Relaxed crystal structures

PmSe (Fm-3m), relaxed in r2SCAN+rVV10:
{"group": "Fm-3m", "cell": {"a": 5.896}, "sites": [["Pm", "4a", 0, 0, 0], ["Se", "4b", 0.5, 0.5, 0.5]]}

PmSe (P63/mmc), relaxed in r2SCAN+rVV10:
{"group": "P6_3/mmc", "cell": {"a": 4.046, "c": 7.395}, "sites": [["Pm", "2a", 0, 0, 0], ["Se", "2c", "1/3", "2/3", 0.25]]}
